Relaxed structures from a DFT study of an adlayer of NO on Al/Sc-terminated Al3Sc(111)

They can include metastable forms and reference structures, such as a clean host or a free molecule. Learned potentials proposed many of the starting structures, and made any amorphous part.

A slab (Al48N8O8Sc16), relaxed in rev-vdW-DF2 with the first 32 atoms held:
80
Lattice="11.5808 0 0 -5.7904 10.0292 0 0 0 22.5" pbc="T T F"
Sc 0 0 6
Al 2.895 0 6
Sc 5.79 0 6
Al 8.686 0 6
Al -1.448 2.507 6
Al 1.448 2.507 6
Al 4.343 2.507 6
Al 7.238 2.507 6
Sc -2.895 5.015 6
Al 0 5.015 6
Sc 2.895 5.015 6
Al 5.79 5.015 6
Al -4.343 7.522 6
Al -1.448 7.522 6
Al 1.448 7.522 6
Al 4.343 7.522 6
Al 1.448 0.836 8.364
Al 4.343 0.836 8.364
Al 7.238 0.836 8.364
Al 10.133 0.836 8.364
Sc 0 3.343 8.364
Al 2.895 3.343 8.364
Sc 5.79 3.343 8.364
Al 8.686 3.343 8.364
Al -1.448 5.85 8.364
Al 1.448 5.85 8.364
Al 4.343 5.85 8.364
Al 7.238 5.85 8.364
Sc -2.895 8.358 8.364
Al 0 8.358 8.364
Sc 2.895 8.358 8.364
Al 5.79 8.358 8.364
Sc 2.898 1.699 10.741
Sc 8.688 1.699 10.741
Al 1.444 4.19 10.693
Al 7.235 4.191 10.693
Sc 0.002 6.713 10.74
Sc 5.793 6.714 10.741
Al -1.451 9.205 10.693
Al 4.34 9.205 10.696
Al 0.028 1.672 10.837
Al 5.818 1.672 10.836
Al -1.456 4.226 10.813
Al 4.335 4.226 10.813
Al -2.868 6.687 10.836
Al 2.922 6.687 10.836
Al -4.351 9.241 10.814
Al 1.44 9.241 10.813
Al 4.32 2.542 13.026
Al 10.11 2.54 13.027
Al 1.424 7.557 13.026
Al 7.213 7.559 13.027
Al 2.877 0.101 13.093
Al 8.672 0.102 13.094
Al -0.016 5.116 13.093
Al 5.774 5.116 13.092
Al 1.436 2.362 13.247
Al 7.227 2.362 13.247
Al -1.46 7.377 13.247
Al 4.332 7.379 13.25
Sc 2.74 4.908 13.745
Sc 8.529 4.907 13.743
Sc -0.156 9.921 13.743
Sc 5.635 9.922 13.766
N 0.988 3.937 14.16
N 6.777 3.936 14.159
N -1.908 8.951 14.16
N 3.879 8.95 14.166
N 1.661 0.834 14.254
N 7.449 0.831 14.251
O -0.161 2.954 14.311
O 5.629 2.954 14.312
N -1.237 5.846 14.25
N 4.555 5.846 14.252
O -3.057 7.969 14.312
O 2.732 7.966 14.314
O 0.923 0.286 15.313
O 6.702 0.276 15.3
O -1.984 5.291 15.3
O 3.809 5.291 15.302

A slab (Al48N8O8Sc16), relaxed in rev-vdW-DF2 with the first 32 atoms held:
80
Lattice="11.5808 0 0 -5.7904 10.0292 0 0 0 22.5" pbc="T T F"
Sc 0 0 6
Al 2.895 0 6
Sc 5.79 0 6
Al 8.686 0 6
Al -1.448 2.507 6
Al 1.448 2.507 6
Al 4.343 2.507 6
Al 7.238 2.507 6
Sc -2.895 5.015 6
Al 0 5.015 6
Sc 2.895 5.015 6
Al 5.79 5.015 6
Al -4.343 7.522 6
Al -1.448 7.522 6
Al 1.448 7.522 6
Al 4.343 7.522 6
Al 1.448 0.836 8.364
Al 4.343 0.836 8.364
Al 7.238 0.836 8.364
Al 10.133 0.836 8.364
Sc 0 3.343 8.364
Al 2.895 3.343 8.364
Sc 5.79 3.343 8.364
Al 8.686 3.343 8.364
Al -1.448 5.85 8.364
Al 1.448 5.85 8.364
Al 4.343 5.85 8.364
Al 7.238 5.85 8.364
Sc -2.895 8.358 8.364
Al 0 8.358 8.364
Sc 2.895 8.358 8.364
Al 5.79 8.358 8.364
Al 7.199 4.153 10.568
Sc 0.013 6.734 10.627
Al -1.496 9.206 10.595
Al -4.343 9.319 10.572
Al 4.32 9.281 10.595
Al -1.422 4.26 10.667
Al -2.782 6.694 10.682
Al 1.407 9.273 10.699
Al 5.806 1.676 10.799
Al -0.002 1.713 10.877
Sc 2.916 1.685 10.865
Al 1.468 4.247 10.946
Al 4.34 4.333 10.852
Sc 8.7 1.791 11.112
Al 2.931 6.877 11.142
Sc 6.048 6.805 11.272
N -3.475 6.586 12.414
Al 4.648 2.652 13.124
N 2.803 7.401 13.143
N 5.693 7.528 13.086
Sc -0.312 9.611 13.073
Sc 5.746 9.609 13.104
N 8.727 2.456 13.194
Al -1.725 6.819 13.156
Al 0.987 7.069 13.17
Al 2.592 9.36 13.177
Al 2.826 0.015 13.312
Al 1.571 2.501 13.329
Al -0.081 4.599 13.278
Sc 7.997 4.557 13.375
Al -1.138 2.097 13.64
Sc 2.878 5.118 13.671
O -1.671 5.099 13.84
Al 7.155 1.91 13.861
Al -4.229 7.371 14.006
N 6.114 3.368 14.102
N -1.699 8.687 14.066
O 7.071 0.191 14.185
O -4.232 9.211 14.205
N 3.206 3.032 14.286
O 1.021 5.63 14.266
Al 4.326 7.471 14.281
N 4.029 9.399 14.338
O 10.553 0.596 14.684
O -2.389 7.599 14.718
Al 5.458 4.928 14.911
O 7.043 5.783 14.856
O 3.674 4.127 15.231
